Relaxed structures: Fm-3m Cu(100) on R-3c InF3(10-14)

6 cells of Cu(100) on 1 of InF3(10-14), with [011] along [1-210]; the film is strained by +1.3% and +0.7% in the plane and −1.4% along its normal. The learned potential PET-MAD placed the film on the substrate, for up to three pairs of terminations. DFT then relaxed up to 6 Å on each side of the interface, with the rest of the substrate held and the rest of the film rigid, and the same atoms of each slab alone.

The interface (Cu42F42In14), relaxed in r2SCAN+rVV10:
98
Lattice="5.0827 0 0 0 7.6715 0 0 0 44.8" pbc="T T F"
F 1.116 3.408 6.756
F 3.954 7.295 6.794
In 0.065 2.79 8.261
In 5.019 6.635 8.271
F 0.828 0.858 8.39
F 4.273 4.696 8.365
F 3.441 2.084 9.179
F 1.65 5.92 9.178
F 0.933 3.143 10.115
F 4.158 6.971 10.13
F 1.75 0.426 11.107
In 2.567 2.33 11.084
F 3.331 4.262 11.101
In 2.513 6.166 11.086
F 4.245 1.588 12.028
F 0.838 5.421 12.028
F 1.673 2.641 12.942
F 3.409 6.476 12.942
In 0 1.873 13.91
F 4.277 3.791 13.91
In 0 5.709 13.91
F 0.805 7.627 13.91
F 3.409 1.105 14.878
F 1.673 4.941 14.878
F 0.868 2.172 15.776
F 4.215 6.008 15.776
In 2.541 1.405 16.744
F 3.347 3.323 16.744
In 2.541 5.24 16.744
F 1.736 7.158 16.744
F 4.215 0.637 17.712
F 0.868 4.473 17.712
F 1.673 1.704 18.611
F 3.409 5.54 18.611
In 0 0.936 19.579
F 4.277 2.854 19.579
In 0 4.772 19.579
F 0.805 6.69 19.579
F 3.409 0.169 20.547
F 1.673 4.004 20.547
F 0.879 1.238 21.434
F 4.191 5.045 21.434
In 2.557 0.484 22.396
F 3.333 2.402 22.438
In 2.505 4.307 22.424
F 1.761 6.246 22.387
F 0.863 3.525 23.447
F 4.256 7.453 23.372
F 3.472 4.652 24.224
F 1.702 0.833 24.262
F 0.973 5.751 25.01
In 0.1 7.609 25.209
In 5.077 3.887 25.317
F 4.35 1.862 25.418
F 3.296 6.948 26.045
F 1.91 3.108 26.056
Cu 1.924 1.864 27.641
Cu 1.894 7.034 27.594
Cu 4.469 1.949 27.685
Cu 1.95 4.485 27.68
Cu 4.489 4.479 27.79
Cu 4.515 7.018 27.764
Cu 0.681 0.643 29.377
Cu 3.192 0.648 29.395
Cu 0.682 3.173 29.42
Cu 3.192 3.171 29.414
Cu 0.705 5.755 29.416
Cu 3.183 5.756 29.425
Cu 4.481 7.027 31.141
Cu 1.934 1.902 31.173
Cu 4.483 1.909 31.158
Cu 1.938 4.466 31.167
Cu 4.484 4.471 31.151
Cu 1.939 7.04 31.179
Cu 0.668 0.633 32.915
Cu 3.209 0.633 32.915
Cu 0.668 3.191 32.915
Cu 3.209 3.191 32.915
Cu 0.668 5.748 32.915
Cu 3.209 5.748 32.915
Cu 1.939 1.913 34.642
Cu 4.481 1.913 34.642
Cu 1.939 4.47 34.642
Cu 4.481 4.47 34.642
Cu 1.939 7.027 34.642
Cu 4.481 7.027 34.642
Cu 0.667 0.632 36.397
Cu 3.209 0.632 36.397
Cu 0.667 3.189 36.397
Cu 3.209 3.189 36.397
Cu 0.667 5.746 36.397
Cu 3.209 5.746 36.397
Cu 1.939 1.911 38.09
Cu 4.48 1.911 38.09
Cu 1.939 4.468 38.09
Cu 4.48 4.468 38.09
Cu 1.939 7.025 38.09
Cu 4.48 7.025 38.09

The strained slab of Fm-3m Cu(100) alone (Cu42), relaxed in r2SCAN+rVV10:
42
Lattice="5.0827 0 0 0 7.6715 0 0 0 24" pbc="T T F"
Cu 1.931 1.908 6.8
Cu 4.472 1.911 6.801
Cu 1.933 4.465 6.801
Cu 4.474 4.468 6.801
Cu 1.933 7.023 6.8
Cu 4.475 7.025 6.801
Cu 0.661 0.631 8.488
Cu 3.203 0.631 8.487
Cu 0.661 3.188 8.488
Cu 3.202 3.188 8.488
Cu 0.663 5.745 8.488
Cu 3.203 5.745 8.487
Cu 1.932 1.909 10.243
Cu 4.473 1.909 10.243
Cu 1.933 4.467 10.243
Cu 4.474 4.467 10.242
Cu 1.933 7.024 10.243
Cu 4.474 7.024 10.243
Cu 0.662 0.631 12.001
Cu 3.203 0.631 12.001
Cu 0.662 3.188 12.001
Cu 3.203 3.188 12.001
Cu 0.662 5.745 12.001
Cu 3.203 5.745 12.001
Cu 1.933 1.91 13.728
Cu 4.474 1.91 13.728
Cu 1.933 4.467 13.728
Cu 4.474 4.467 13.728
Cu 1.933 7.025 13.728
Cu 4.474 7.025 13.728
Cu 0.661 0.629 15.483
Cu 3.202 0.629 15.483
Cu 0.661 3.187 15.483
Cu 3.202 3.187 15.483
Cu 0.661 5.744 15.483
Cu 3.202 5.744 15.483
Cu 1.932 1.908 17.176
Cu 4.474 1.908 17.176
Cu 1.932 4.465 17.176
Cu 4.474 4.465 17.176
Cu 1.932 7.022 17.176
Cu 4.474 7.022 17.176
